Relaxed structures from a DFT study of gaseous InH(NH3); name: amminehydridoindium

They can include metastable forms and fragments. An ion may have rearranged or come apart. Learned potentials proposed many of the starting structures.

The neutral form of InH(NH3) (4 H, 1 In and 1 N atoms, singlet), relaxed in ωB97X-D3(BJ):
6
pbc="F F F"
In -0.228 0.283 1.993
H -0.757 -1.427 1.494
N 0.216 0.325 -0.607
H -0.667 0.095 -1.048
H 0.852 -0.442 -0.798
H 0.584 1.166 -1.035

The cation of InH(NH3) (4 H, 1 In and 1 N atoms, charge +1, doublet), relaxed in ωB97X-D3(BJ):
6
pbc="F F F"
In -0.284 0.031 1.684
H -0.864 -1.614 1.755
N 0.227 0.362 -0.581
H -0.594 0.238 -1.173
H 0.922 -0.307 -0.91
H 0.594 1.291 -0.775

The anion of InH(NH3) (4 H, 1 In and 1 N atoms, charge -1, doublet), relaxed in ωB97X-D3(BJ):
6
pbc="F F F"
In -0.477 -1.922 -0.771
H 1.279 -1.609 -0.145
N -0.126 1.146 0.336
H 0.643 0.478 0.345
H -0.441 1.196 -0.627
H -0.877 0.712 0.863
